Relaxed point defects in HgCdSeS (R3m)

Each is one defect in a periodic cell, named by the atoms that it adds and removes. Nearby atoms may have rearranged, and its site needn't be the most stable one. Unless it was free, the lattice is the bulk crystal's, which may come from another functional.

One interstitial Ag atom (AgCd13Hg13S13Se13), relaxed in r2SCAN+rVV10 with the lattice free:
53
Lattice="-6.3888 -6.1477 6.9572 -8.5184 2.4591 -6.9572 2.1296 -8.6067 -6.9572" pbc="T T T"
S -6.379 -6.149 -11.384
Cd -6.376 -3.694 -10.66
Cd -8.478 -7.39 -10.625
Cd -4.269 -7.39 -10.621
Se -10.615 -11.063 -8.003
Se 0.055 -7.406 -7.965
Se -4.278 -7.329 -7.965
Se -6.423 -3.675 -8.003
Se -8.47 0.005 -7.988
Se -8.378 -7.438 -7.93
Hg -2.134 -8.618 -7.169
Hg -10.621 -8.638 -6.977
Hg -8.52 -4.892 -6.977
Hg -4.309 -4.856 -6.975
Hg -6.364 -1.249 -6.952
Hg -6.189 -8.775 -6.896
S -2.134 -8.618 -4.474
S -8.523 -12.316 -4.405
S -10.644 -8.608 -4.428
S -6.395 -8.622 -4.384
S -8.535 -4.927 -4.428
S -4.279 -4.922 -4.427
S -0.007 -4.925 -4.384
S -10.647 -1.24 -4.384
S -6.385 -1.237 -4.405
Cd -8.533 -9.861 -3.689
Cd -4.287 -9.885 -3.668
Cd -10.652 -6.159 -3.67
Cd -6.407 -6.147 -3.703
Cd -2.155 -6.12 -3.668
Cd -8.506 -2.472 -3.689
Cd -4.259 -2.475 -3.664
Ag -2.134 -8.618 -1.792
Se -4.379 -9.948 -0.972
Se -8.563 -9.81 -1.031
Se -10.652 -6.159 -1.018
Se -6.4 -6.197 -1.046
Se -2.163 -6.008 -0.972
Se -8.535 -2.524 -1.031
Se -4.308 -2.513 -1.008
Hg -8.53 -7.359 0.005
Hg -4.297 -7.405 -0.02
Hg -6.434 -3.776 -0.018
Hg -14.825 -3.697 -0.018
Hg -10.674 -3.721 0.005
Hg -6.631 -11.175 0.061
Hg -2.1 -3.445 0.061
S -4.259 -7.401 2.529
S -6.392 -3.717 2.53
S -8.53 -7.383 2.552
Cd -6.4 -8.602 3.268
Cd -8.521 -4.923 3.293
Cd -4.267 -4.947 3.255
